Relaxed structures from a DFT study of an O vacancy in amorphous In-Ga oxide (In:Ga = 1:5)

They can include metastable forms and reference structures, such as a clean host or a free molecule. Learned potentials proposed many of the starting structures, and made any amorphous part.

A periodic cell (Ga60In12O107, charge +2), relaxed in HSE06:
179
Lattice="12.9709 0 0 0 12.9709 0 0 0 12.9709" pbc="T T T"
O 8.391 0.299 0.005
O 5.86 1.774 0
O 5.815 11.022 0.07
Ga 6.526 12.86 0.128
Ga 0.232 3.295 0.167
Ga 11.975 7.751 0.221
O 7.538 8.278 0.175
O 9.259 10.748 0.217
O 12.876 6.165 0.297
O 2.4 7.621 0.349
O 12.87 9.347 0.284
Ga 4.008 1.229 0.397
O 6.296 5.278 0.401
Ga 4.722 6.276 0.547
Ga 9.079 1.96 0.554
O 0.107 11.82 0.577
O 1.726 4.268 0.717
O 10.247 5.317 0.703
O 2.903 12.833 0.737
Ga 1.169 0.32 0.886
O 7.976 3.341 1.082
In 5.905 3.395 1.466
O 12.13 3.552 1.6
Ga 4.948 11.068 1.694
O 5.447 12.865 1.805
O 3.908 2.377 1.867
Ga 11.893 5.418 1.852
Ga 0.023 10.414 1.912
O 11.375 7.434 1.966
O 4.959 7.483 2.046
Ga 9.589 10.826 2.022
Ga 2.854 3.872 2.148
O 4.373 5.013 2.09
O 9.905 1.805 2.199
In 8.942 4.736 2.227
In 6.909 8.361 2.243
O 0.428 1.214 2.292
In 2.718 8.278 2.293
O 3.451 10.23 2.436
Ga 11.741 2.036 2.638
O 8.865 9.231 2.558
O 11.284 10.538 2.691
O 6.23 10.259 2.8
O 8.395 6.749 2.889
O 0.795 8.93 2.891
Ga 9.932 7.824 3.03
O 8.658 12.072 3.012
O 0.296 5.914 3.096
O 0.951 11.557 3.131
O 6.183 2.489 3.308
O 10.612 5.219 3.435
O 11.358 0.278 3.499
In 4.855 0.944 3.566
Ga 4.688 6.334 3.596
Ga 12.721 7.589 3.644
Ga 9.593 0.567 3.728
O 2.932 6.887 3.776
Ga 2.567 11.078 3.84
Ga 0.154 0.06 3.91
O 2.359 4.032 3.888
Ga 7.228 11.271 3.951
O 7.843 4.522 4.124
O 3.432 12.585 4.324
O 11.78 2.71 4.415
O 6.242 7.486 4.371
O 11.127 8.21 4.398
Ga 1.599 5.645 4.476
Ga 7.601 6.256 4.584
Ga 7.219 2.917 4.704
O 6.278 12.644 4.736
O 8.668 1.748 4.791
In 11.39 10.272 4.785
O 1.134 1.241 4.901
Ga 11.167 4.345 4.904
O 3.916 2.057 5.146
O 4.932 5.207 5.051
O 0.642 7.091 5.334
O 7.831 10.234 5.341
Ga 3.668 3.832 5.393
O 2.23 10.279 5.479
O 12.464 11.901 5.506
Ga 0.227 2.601 5.737
O 9.635 12.535 5.734
Ga 2.804 0.702 5.766
O 12.822 4.556 5.772
O 8.404 6.826 6.095
O 2.43 5.149 6.196
In 6.782 8.722 6.347
Ga 8.171 0.897 6.385
O 6.752 2.279 6.388
Ga 5.752 12.107 6.444
Ga 1.443 8.3 6.484
O 12.908 9.444 6.542
O 10.322 9.903 6.51
O 5.26 10.305 6.532
O 10.154 4.276 6.563
O 3.275 8.114 6.613
Ga 3.536 9.936 6.845
Ga 0.878 11.154 6.807
Ga 11.183 12.701 6.8
In 4.169 6.231 6.938
Ga 8.792 10.999 6.873
O 11.804 1.597 7.013
O 11.333 6.841 7.012
O 1.812 12.728 6.984
O 4.338 0.08 7.062
Ga 12.962 5.898 7.096
Ga 9.696 6.047 7.122
O 1.485 2.528 7.151
O 4.362 3.876 7.326
Ga 11.394 8.656 7.343
O 7.391 12.423 7.284
O 5.937 7.184 7.48
Ga 10.493 2.761 7.65
O 9.089 1.562 7.859
Ga 5.815 2.903 7.87
O 0.899 7.3 7.996
O 7.864 9.722 7.961
O 2.142 10.219 8.041
O 12.537 12.016 8.04
In 2.294 4.084 8.24
O 9.951 11.963 8.248
In 0.683 0.91 8.302
O 7.207 4.078 8.589
O 0.143 4.765 8.577
O 3.289 5.871 8.834
In 7.114 6.184 8.773
O 9.132 6.583 8.789
Ga 3.965 0.219 8.866
O 5.165 1.676 9.151
O 11.135 8.857 9.157
Ga 8.881 0.272 9.329
O 10.335 3.198 9.446
Ga 2.028 7.024 9.448
In 11.497 10.953 9.453
O 2.353 0.741 9.583
O 4.034 11.489 9.609
Ga 7.719 10.096 9.716
Ga 8.464 3.284 9.762
Ga 2.421 10.44 9.935
O 12.907 1.705 10.054
O 7.737 1.663 10.208
Ga 10.153 7.564 10.179
O 2.669 8.525 10.229
O 2.254 3.602 10.268
Ga 12.668 5.186 10.306
O 0.637 10.782 10.446
O 8.326 11.711 10.384
O 10.26 0.49 10.62
O 6.123 9.716 10.588
O 10.985 5.91 10.667
O 6.628 6.548 10.719
O 8.615 8.734 10.673
Ga 11.262 2.076 10.777
Ga 5.952 1.73 10.885
Ga 1.744 1.873 10.91
O 1.103 6.251 10.887
O 5.61 3.693 10.997
O 8.524 4.478 11.193
Ga 3.769 3.89 11.301
Ga 4.978 11.133 11.266
O 11.086 11.087 11.432
O 5.688 12.891 11.366
O 12.287 3.888 11.594
Ga 6.475 8.19 11.604
Ga 6.821 4.964 11.669
O 3.307 10.396 11.8
Ga 9.511 12.127 11.825
O 3.451 2.128 11.863
Ga 10.321 4.614 11.987
Ga 3.279 8.585 11.969
O 10.565 8.073 12.087
Ga 12.808 10.781 12.071
O 10.244 2.667 12.269
O 3.545 5.433 12.272
O 4.874 7.824 12.398
Ga 9.078 9.044 12.493
O 0.808 1.653 12.554
Ga 1.698 5.957 12.686

A periodic cell (Ga60In12O107, charge +2), relaxed in r2SCAN:
179
Lattice="12.9709 0 0 0 12.9709 0 0 0 12.9709" pbc="T T T"
O 5.899 1.794 0.006
O 8.398 0.269 0.064
Ga 0.253 3.323 0.114
O 5.855 10.983 0.063
Ga 6.539 12.835 0.104
Ga 11.995 7.756 0.188
O 7.556 8.27 0.194
O 12.891 9.349 0.239
O 12.887 6.162 0.274
O 2.393 7.633 0.339
O 9.3 10.72 0.282
Ga 4.029 1.174 0.402
O 6.366 5.253 0.432
O 0.014 11.824 0.506
Ga 9.126 1.905 0.565
Ga 4.773 6.264 0.551
O 1.752 4.267 0.699
O 10.235 5.328 0.691
O 2.857 12.822 0.747
Ga 1.121 0.273 0.863
O 8.046 3.229 1.226
In 5.931 3.363 1.488
O 12.142 3.607 1.543
Ga 4.974 11.046 1.684
Ga 11.896 5.464 1.826
O 5.4 12.87 1.757
O 3.902 2.345 1.872
O 11.388 7.46 1.942
Ga 0.031 10.418 1.868
O 10.096 1.548 2.14
Ga 2.875 3.863 2.141
O 4.398 4.992 2.086
O 4.977 7.47 2.054
Ga 9.62 10.782 2.077
In 8.909 4.786 2.216
O 0.199 1.069 2.263
In 2.739 8.263 2.291
In 6.926 8.369 2.259
O 3.492 10.206 2.44
Ga 11.777 2.186 2.636
O 8.91 9.196 2.636
O 6.27 10.278 2.807
O 11.335 10.656 2.752
O 8.341 6.735 2.904
O 0.802 8.952 2.878
O 1.049 11.607 2.961
O 0.313 5.91 3.07
Ga 9.936 7.728 3.052
O 8.694 12.045 3.066
O 6.183 2.462 3.34
O 10.599 5.312 3.43
In 4.832 0.92 3.566
Ga 4.704 6.322 3.604
Ga 12.756 7.589 3.629
Ga 9.587 0.574 3.685
O 2.942 6.862 3.778
Ga 2.571 11.049 3.831
Ga 0.164 0.006 3.855
O 2.344 4.006 3.88
Ga 7.244 11.258 4.01
O 11.319 0.41 4.234
O 7.873 4.487 4.157
O 11.868 2.889 4.321
O 6.223 7.48 4.403
O 11.139 8.122 4.407
O 3.421 12.554 4.359
Ga 1.597 5.629 4.481
Ga 7.556 6.214 4.628
Ga 7.233 2.878 4.735
O 6.278 12.649 4.743
O 8.683 1.689 4.819
In 11.362 10.149 4.842
O 1.119 1.226 4.857
Ga 11.181 4.456 4.918
O 4.968 5.168 5.038
O 3.903 2.038 5.141
O 0.668 7.105 5.307
Ga 3.683 3.81 5.389
O 7.849 10.216 5.381
O 12.656 11.712 5.35
O 2.219 10.218 5.457
Ga 0.274 2.65 5.686
Ga 2.773 0.698 5.789
O 12.861 4.604 5.769
O 9.595 12.426 5.953
O 8.396 6.802 6.114
O 2.449 5.13 6.192
Ga 11.362 12.91 6.206
Ga 8.183 0.834 6.447
O 6.773 2.246 6.42
In 6.747 8.715 6.359
Ga 1.461 8.291 6.473
O 5.236 10.319 6.49
Ga 5.716 12.127 6.454
O 10.156 4.27 6.556
O 3.293 8.098 6.648
O 12.896 9.397 6.585
O 10.297 9.795 6.569
Ga 3.528 9.932 6.843
Ga 0.848 11.114 6.809
O 11.846 1.714 6.879
In 4.176 6.201 6.95
O 11.345 6.796 7.029
Ga 8.795 10.932 6.982
O 1.755 12.703 6.987
O 4.283 0.093 7.06
O 1.531 2.491 7.113
Ga 0.009 5.878 7.139
Ga 9.69 6.031 7.145
O 4.375 3.856 7.326
Ga 11.413 8.601 7.418
O 7.306 12.427 7.355
O 5.922 7.159 7.49
Ga 10.479 2.738 7.646
O 12.312 12.103 7.835
O 9.12 1.499 7.913
Ga 5.825 2.883 7.887
O 0.922 7.277 7.999
O 7.773 9.646 7.997
O 2.118 10.21 8.033
In 0.61 0.891 8.28
In 2.315 4.038 8.255
O 7.217 4.064 8.597
O 0.153 4.709 8.583
O 9.563 11.637 8.589
In 7.119 6.189 8.785
O 9.142 6.582 8.811
Ga 3.943 0.217 8.873
O 3.306 5.831 8.865
O 5.134 1.675 9.168
O 11.184 8.828 9.216
Ga 8.76 0.191 9.415
In 11.407 11.012 9.364
O 10.339 3.186 9.452
Ga 2.058 7.016 9.452
O 2.315 0.729 9.562
O 4.028 11.476 9.588
Ga 7.745 10.159 9.735
Ga 8.46 3.244 9.762
Ga 2.406 10.452 9.928
O 12.881 1.665 10.061
O 7.689 1.643 10.236
Ga 10.154 7.568 10.197
O 2.672 8.534 10.227
O 2.222 3.59 10.304
Ga 12.678 5.183 10.3
O 0.607 10.853 10.371
O 10.219 0.447 10.639
O 6.1 9.703 10.564
O 10.992 5.901 10.662
O 6.644 6.549 10.743
O 8.611 8.757 10.69
O 8.081 11.75 10.655
Ga 11.229 2.026 10.772
Ga 5.896 1.743 10.918
Ga 1.746 1.84 10.916
O 1.117 6.249 10.884
O 5.598 3.708 10.992
O 8.528 4.431 11.21
Ga 3.757 3.884 11.318
Ga 4.981 11.112 11.254
O 11.024 11.011 11.385
O 5.542 12.917 11.433
O 12.283 3.883 11.573
Ga 6.499 8.213 11.603
Ga 6.828 4.957 11.668
O 3.295 10.409 11.807
O 3.478 2.099 11.858
Ga 9.498 12.082 11.869
Ga 10.33 4.604 11.975
Ga 3.298 8.592 11.969
Ga 12.758 10.771 11.996
O 10.557 8.042 12.093
O 10.266 2.645 12.288
O 3.577 5.444 12.273
O 4.897 7.83 12.414
Ga 9.092 9.045 12.505
O 0.811 1.655 12.569
Ga 1.723 5.967 12.679

A periodic cell (Ga60In12O107, charge +2), relaxed in HSE06:
179
Lattice="12.9709 0 0 0 12.9709 0 0 0 12.9709" pbc="T T T"
O 5.885 1.793 0.011
O 8.392 0.273 0.067
Ga 0.252 3.332 0.117
O 5.845 11.007 0.071
Ga 6.528 12.851 0.114
Ga 11.986 7.756 0.191
O 7.549 8.278 0.191
O 12.865 9.354 0.244
O 12.889 6.171 0.278
O 2.405 7.635 0.338
O 9.317 10.718 0.275
Ga 4.016 1.197 0.404
O 6.357 5.223 0.415
Ga 4.781 6.25 0.55
O 0.034 11.817 0.508
Ga 9.135 1.902 0.576
O 1.747 4.277 0.708
O 10.237 5.313 0.696
O 2.85 12.849 0.752
Ga 1.113 0.285 0.857
O 8.058 3.221 1.257
In 5.942 3.351 1.492
O 12.149 3.604 1.55
Ga 4.988 11.051 1.7
Ga 11.898 5.46 1.829
O 5.401 12.872 1.776
O 3.91 2.365 1.868
O 11.385 7.447 1.94
Ga 0.026 10.419 1.87
O 4.992 7.469 2.039
O 10.106 1.535 2.147
Ga 2.888 3.881 2.137
O 4.415 4.998 2.089
Ga 9.62 10.779 2.073
In 8.919 4.787 2.223
O 0.193 1.06 2.267
In 2.746 8.277 2.279
In 6.931 8.361 2.258
O 3.503 10.209 2.453
Ga 11.781 2.185 2.641
O 8.912 9.19 2.615
O 6.286 10.268 2.8
O 11.33 10.647 2.755
O 8.358 6.734 2.905
O 0.808 8.944 2.855
Ga 9.944 7.737 3.046
O 1.034 11.597 2.984
O 0.307 5.909 3.079
O 8.705 12.032 3.078
O 6.17 2.464 3.347
O 10.601 5.292 3.432
In 4.832 0.921 3.575
Ga 4.707 6.33 3.597
Ga 12.766 7.591 3.622
Ga 9.596 0.565 3.692
O 2.948 6.875 3.753
Ga 2.569 11.056 3.831
Ga 0.164 0.009 3.865
O 2.359 4.026 3.872
Ga 7.247 11.25 4.012
O 11.322 0.399 4.245
O 7.861 4.49 4.15
O 11.864 2.878 4.33
O 3.408 12.568 4.345
O 6.232 7.47 4.387
O 11.153 8.139 4.39
Ga 1.612 5.644 4.473
Ga 7.567 6.217 4.623
Ga 7.236 2.876 4.728
O 6.256 12.623 4.736
O 8.666 1.671 4.811
In 11.376 10.154 4.84
O 1.112 1.232 4.865
Ga 11.184 4.447 4.92
O 4.945 5.188 5.043
O 3.893 2.042 5.146
O 0.675 7.111 5.296
Ga 3.679 3.817 5.386
O 7.839 10.21 5.389
O 12.65 11.71 5.367
O 2.224 10.231 5.459
Ga 0.262 2.646 5.701
Ga 2.77 0.694 5.781
O 12.848 4.599 5.781
O 9.599 12.433 5.957
O 8.402 6.79 6.111
O 2.444 5.132 6.187
Ga 11.364 12.903 6.221
Ga 8.182 0.837 6.448
O 6.779 2.258 6.417
In 6.747 8.723 6.375
Ga 1.453 8.284 6.479
O 5.233 10.307 6.506
Ga 5.715 12.114 6.452
O 10.16 4.271 6.56
O 3.282 8.096 6.644
O 12.904 9.4 6.596
O 10.305 9.802 6.554
Ga 3.522 9.927 6.835
Ga 0.855 11.119 6.818
O 11.837 1.707 6.887
In 4.17 6.205 6.943
O 11.345 6.803 7.03
Ga 8.801 10.938 6.98
O 1.745 12.717 6.984
O 4.278 0.07 7.059
O 1.502 2.506 7.134
Ga 0.001 5.874 7.143
Ga 9.695 6.032 7.143
O 4.37 3.859 7.324
O 7.307 12.424 7.335
Ga 11.412 8.608 7.411
O 5.932 7.145 7.474
Ga 10.473 2.736 7.645
O 9.114 1.503 7.91
Ga 5.82 2.887 7.88
O 12.324 12.102 7.852
O 0.917 7.272 7.996
O 7.776 9.657 8
O 2.131 10.221 8.034
In 2.312 4.046 8.248
In 0.611 0.895 8.287
O 7.21 4.066 8.602
O 0.157 4.729 8.597
O 9.584 11.654 8.576
O 3.294 5.839 8.844
In 7.122 6.184 8.776
O 9.137 6.578 8.806
Ga 3.935 0.215 8.868
O 5.135 1.67 9.154
O 11.172 8.836 9.207
Ga 8.772 0.192 9.412
O 10.33 3.176 9.449
Ga 2.049 7.013 9.449
In 11.406 11.011 9.364
O 2.311 0.737 9.559
O 4.019 11.488 9.609
Ga 7.738 10.152 9.741
Ga 8.456 3.24 9.761
Ga 2.409 10.446 9.934
O 12.874 1.664 10.063
O 7.686 1.641 10.223
Ga 10.15 7.571 10.195
O 2.667 8.525 10.225
O 2.238 3.585 10.287
Ga 12.672 5.191 10.31
O 0.615 10.837 10.383
O 10.206 0.457 10.649
O 6.105 9.703 10.579
O 8.098 11.744 10.636
O 10.984 5.902 10.665
O 6.66 6.54 10.731
O 8.61 8.755 10.691
Ga 11.223 2.026 10.772
Ga 5.899 1.734 10.902
Ga 1.741 1.848 10.91
O 1.12 6.244 10.887
O 5.592 3.695 10.987
O 8.524 4.415 11.214
Ga 3.756 3.88 11.317
Ga 4.981 11.118 11.263
O 11.036 11.04 11.377
O 5.557 12.92 11.429
O 12.281 3.892 11.58
Ga 6.5 8.2 11.599
Ga 6.823 4.945 11.653
O 3.308 10.388 11.804
O 3.463 2.105 11.86
Ga 9.492 12.085 11.867
Ga 10.326 4.6 11.978
Ga 3.309 8.577 11.958
Ga 12.758 10.771 11.999
O 10.552 8.045 12.093
O 10.27 2.644 12.294
O 3.573 5.429 12.285
O 4.898 7.798 12.391
Ga 9.086 9.045 12.504
O 0.81 1.667 12.567
Ga 1.723 5.971 12.685

A periodic cell (Ga60In12O107, charge +2), relaxed in r2SCAN:
179
Lattice="12.9709 0 0 0 12.9709 0 0 0 12.9709" pbc="T T T"
O 8.56 0.312 0.081
O 7.499 8.303 0.097
Ga 0.349 3.15 0.22
O 9.231 10.688 0.196
Ga 11.742 7.564 0.341
O 12.587 9.209 0.319
Ga 4.077 1.199 0.386
O 6.31 5.285 0.382
O 12.878 6.12 0.392
O 2.437 7.608 0.437
O 0.171 11.622 0.389
Ga 6.771 12.952 0.484
Ga 9.144 2.012 0.57
Ga 4.728 6.244 0.559
O 10.389 5.186 0.7
O 3.148 12.665 0.732
O 1.756 4.224 0.819
Ga 1.38 12.873 0.85
O 7.962 3.38 0.863
Ga 4.835 11.029 1.301
In 5.941 3.416 1.445
O 12.381 3.402 1.738
Ga 12.886 10.395 1.839
O 3.927 2.325 1.889
Ga 11.971 5.333 1.944
O 5.518 12.782 1.891
O 5.002 7.46 2.047
Ga 9.539 10.761 1.996
In 8.867 4.826 2.094
O 11.254 7.278 2.14
O 4.395 4.942 2.158
In 6.996 8.338 2.203
Ga 2.866 3.843 2.257
O 9.643 1.97 2.368
In 2.777 8.35 2.364
O 3.457 10.305 2.441
O 6.224 10.266 2.53
O 11.273 10.842 2.636
O 8.325 6.742 2.665
O 1.046 12.044 2.743
O 0.828 9.113 2.844
O 8.925 9.236 2.773
Ga 11.336 2.509 2.916
O 8.617 12.103 2.922
O 11.493 0.613 3.237
O 6.355 2.349 3.174
O 0.31 6.004 3.164
O 10.689 4.594 3.314
Ga 9.858 7.71 3.401
In 4.894 0.961 3.558
Ga 4.777 6.351 3.601
Ga 9.628 0.488 3.75
O 2.989 6.853 3.747
Ga 12.776 7.746 3.659
Ga 2.545 11.284 3.693
Ga 7.101 11.285 3.798
O 7.72 4.536 3.895
Ga 0.081 0.124 4.035
O 2.184 3.972 4.014
O 11.29 8.516 4.377
O 3.542 12.608 4.415
O 1.349 1.321 4.513
O 6.368 7.51 4.455
O 12.012 2.76 4.643
Ga 7.328 2.928 4.585
Ga 1.604 5.793 4.579
O 6.31 12.709 4.71
Ga 7.687 6.176 4.753
In 11.045 10.499 4.752
O 8.751 1.704 4.889
Ga 11.281 4.416 5.048
O 5 5.251 5.048
O 9.475 6.72 5.009
O 4 2.126 5.173
Ga 0.833 2.958 5.242
O 0.731 7.312 5.293
O 7.733 10.312 5.262
O 2.108 10.449 5.292
O 12.492 11.923 5.364
O 9.888 12.34 5.45
Ga 3.808 3.904 5.506
O 0.027 4.798 5.729
Ga 2.884 0.763 5.817
O 2.53 5.243 6.22
O 6.707 2.426 6.3
In 6.586 8.827 6.259
O 5.166 10.407 6.336
Ga 5.702 12.184 6.386
Ga 8.001 1.078 6.461
O 3.226 8.207 6.51
O 10.17 9.842 6.531
O 10.308 4.258 6.628
O 7.774 5.748 6.583
Ga 1.371 8.36 6.65
Ga 3.443 10.039 6.572
O 12.845 9.492 6.659
Ga 0.793 11.19 6.674
Ga 8.686 10.991 6.826
Ga 11.141 12.738 6.84
O 1.674 12.816 6.813
O 1.651 2.585 6.931
Ga 9.604 6.086 6.872
In 4.191 6.381 6.99
O 11.356 6.807 7.024
O 11.755 1.489 7.207
O 7.385 12.485 7.204
O 4.293 12.966 7.225
Ga 12.932 5.888 7.266
Ga 11.32 8.625 7.275
O 4.438 4.036 7.355
O 5.823 7.463 7.628
Ga 10.533 2.755 7.693
O 2.069 10.191 7.847
O 9.035 1.614 7.892
Ga 5.886 3.047 7.878
O 7.698 9.803 7.905
O 12.512 11.997 7.978
O 0.938 7.273 8.121
In 0.69 1.015 8.207
In 2.385 4.103 8.243
O 9.867 11.99 8.15
O 0.214 4.655 8.622
In 7.179 6.189 8.577
O 9.207 6.69 8.654
O 7.22 4.043 8.758
O 3.329 5.931 8.913
Ga 4.115 0.156 9.128
O 5.163 1.871 9.071
O 11.143 8.811 9.123
Ga 8.872 0.266 9.333
In 11.435 10.896 9.339
O 2.388 0.748 9.509
O 10.398 3.122 9.519
Ga 2.08 7.038 9.604
Ga 7.662 10.089 9.684
Ga 2.201 10.326 9.692
Ga 8.517 3.245 9.812
O 3.741 11.257 9.81
O 0.016 1.583 10.142
Ga 10.156 7.483 10.09
O 7.793 1.612 10.294
O 2.279 3.552 10.259
Ga 12.77 5.092 10.369
O 2.607 8.62 10.426
O 0.515 10.624 10.376
O 8.277 11.716 10.364
O 10.301 0.402 10.599
O 11.065 5.801 10.64
O 6.732 6.49 10.605
O 8.61 8.745 10.585
O 6.076 9.685 10.561
O 5.264 12.944 10.681
Ga 5.971 1.711 10.792
Ga 11.313 1.975 10.8
Ga 1.781 1.782 10.917
O 1.135 6.227 10.979
O 5.611 3.638 11.14
O 8.595 4.441 11.235
Ga 3.767 3.87 11.33
O 10.965 10.922 11.334
Ga 5.011 11.142 11.261
Ga 6.483 8.109 11.498
Ga 6.864 4.957 11.634
O 12.464 3.776 11.654
Ga 9.492 12.065 11.806
O 3.381 2.117 11.94
Ga 10.387 4.562 11.96
Ga 12.639 10.505 11.979
O 10.45 7.887 12.063
Ga 3.372 8.614 12.123
O 10.381 2.611 12.317
O 3.51 5.373 12.344
O 4.896 7.637 12.268
Ga 9.049 9.011 12.396
O 3.873 10.288 12.605
O 0.907 1.425 12.816
Ga 1.697 5.949 12.797
O 6.11 11.385 12.824
O 5.896 1.57 12.872

A periodic cell (Ga60In12O107, charge +2), relaxed in HSE06:
179
Lattice="12.9709 0 0 0 12.9709 0 0 0 12.9709" pbc="T T T"
O 8.549 0.33 0.085
O 7.484 8.316 0.083
Ga 0.37 3.123 0.24
O 9.25 10.693 0.184
O 6.274 5.243 0.344
Ga 11.709 7.543 0.339
O 12.53 9.196 0.304
Ga 4.059 1.224 0.375
O 12.864 6.116 0.393
O 2.44 7.605 0.442
O 0.248 11.56 0.392
Ga 6.759 0.006 0.48
Ga 9.149 2.024 0.583
Ga 4.72 6.231 0.559
O 10.368 5.202 0.711
O 3.184 12.669 0.749
O 1.746 4.227 0.847
O 7.971 3.382 0.927
Ga 1.407 12.849 0.878
Ga 4.839 11.05 1.305
In 5.942 3.413 1.448
O 12.359 3.401 1.725
Ga 12.87 10.357 1.819
O 3.931 2.334 1.884
Ga 11.971 5.326 1.947
O 5.563 12.783 1.919
O 5.019 7.446 2.041
Ga 9.547 10.758 1.989
In 8.878 4.836 2.127
O 11.245 7.266 2.142
O 4.401 4.943 2.16
In 6.996 8.338 2.19
Ga 2.876 3.849 2.265
O 9.675 1.94 2.365
In 2.783 8.355 2.357
O 3.467 10.301 2.445
O 6.231 10.259 2.521
O 11.279 10.847 2.63
O 8.312 6.744 2.67
O 8.927 9.226 2.735
O 1.066 12.066 2.748
O 0.83 9.099 2.815
Ga 11.351 2.502 2.926
O 8.637 12.085 2.938
O 6.322 2.39 3.201
O 0.299 6 3.172
O 11.507 0.619 3.276
O 10.696 4.589 3.323
Ga 9.855 7.717 3.397
In 4.908 0.962 3.563
Ga 4.778 6.354 3.599
O 2.991 6.859 3.727
Ga 12.777 7.745 3.651
Ga 2.555 11.288 3.688
Ga 9.641 0.476 3.756
Ga 7.104 11.281 3.791
O 7.756 4.538 3.928
Ga 0.101 0.122 4.049
O 2.187 3.978 4.016
O 11.295 8.54 4.346
O 3.546 12.62 4.397
O 1.358 1.323 4.531
O 6.371 7.51 4.468
O 12.046 2.78 4.638
Ga 7.337 2.931 4.592
Ga 1.608 5.803 4.578
O 6.298 12.691 4.706
Ga 7.692 6.187 4.761
In 11.066 10.509 4.752
O 8.737 1.681 4.882
Ga 11.306 4.42 5.049
O 4.995 5.259 5.045
O 9.472 6.747 5.008
O 3.995 2.128 5.182
Ga 0.858 2.968 5.243
O 0.746 7.333 5.267
O 7.728 10.306 5.261
O 2.122 10.461 5.289
O 12.511 11.911 5.362
Ga 3.819 3.91 5.511
O 9.911 12.332 5.456
O 0.034 4.821 5.742
Ga 2.893 0.75 5.806
O 2.54 5.246 6.211
O 6.721 2.435 6.306
In 6.582 8.831 6.256
O 5.163 10.393 6.34
Ga 5.71 12.166 6.384
Ga 8 1.079 6.466
O 3.216 8.202 6.518
O 10.187 9.852 6.525
O 10.332 4.262 6.628
O 7.797 5.756 6.589
Ga 1.366 8.346 6.65
Ga 3.441 10.028 6.566
O 12.858 9.49 6.673
Ga 0.806 11.191 6.677
Ga 8.692 10.986 6.818
O 1.675 12.825 6.811
O 1.627 2.608 6.947
Ga 9.615 6.089 6.867
Ga 11.142 12.73 6.854
In 4.185 6.384 6.996
O 11.354 6.82 7.021
O 11.751 1.481 7.216
O 7.395 12.478 7.182
O 4.296 12.938 7.219
Ga 12.908 5.878 7.293
Ga 11.326 8.635 7.278
O 4.438 4.047 7.356
O 5.835 7.443 7.603
Ga 10.536 2.754 7.692
O 2.08 10.198 7.845
O 9.043 1.609 7.888
Ga 5.885 3.056 7.874
O 7.699 9.809 7.902
O 12.517 11.989 7.976
O 0.928 7.265 8.118
In 0.692 1.018 8.197
In 2.378 4.116 8.231
O 9.878 11.989 8.162
O 0.203 4.665 8.649
In 7.194 6.197 8.567
O 9.219 6.681 8.663
O 7.215 4.053 8.757
O 3.305 5.936 8.9
O 5.175 1.852 9.037
Ga 4.104 0.149 9.115
O 11.142 8.816 9.124
Ga 8.894 0.275 9.34
In 11.451 10.891 9.339
O 2.385 0.748 9.496
O 10.387 3.125 9.513
Ga 2.057 7.027 9.609
Ga 7.665 10.102 9.68
Ga 2.202 10.31 9.689
Ga 8.51 3.244 9.806
O 3.728 11.255 9.824
O 0.013 1.551 10.138
Ga 10.148 7.49 10.094
O 2.29 3.538 10.224
O 7.781 1.615 10.274
Ga 12.757 5.067 10.404
O 2.598 8.605 10.428
O 0.515 10.592 10.372
O 8.29 11.726 10.361
O 10.288 0.445 10.626
O 6.724 6.505 10.584
O 8.615 8.763 10.575
O 6.084 9.701 10.567
O 11.052 5.775 10.677
O 5.238 12.954 10.677
Ga 5.962 1.709 10.759
Ga 11.326 2.01 10.81
Ga 1.767 1.783 10.894
O 1.124 6.212 10.988
O 5.574 3.63 11.097
O 8.544 4.432 11.235
Ga 3.741 3.871 11.323
O 10.991 10.974 11.326
Ga 4.998 11.148 11.264
Ga 6.465 8.114 11.492
O 12.521 3.706 11.645
Ga 6.81 4.958 11.589
Ga 9.494 12.084 11.805
O 3.33 2.136 11.951
Ga 10.305 4.583 11.977
Ga 12.643 10.499 11.975
O 10.421 7.876 12.059
Ga 3.371 8.605 12.122
O 10.357 2.653 12.31
O 4.885 7.615 12.255
O 3.489 5.361 12.354
Ga 9.033 9.021 12.386
O 3.883 10.271 12.607
Ga 1.685 5.948 12.81
O 6.085 11.419 12.822
O 0.907 1.392 12.862
O 5.874 1.586 12.87
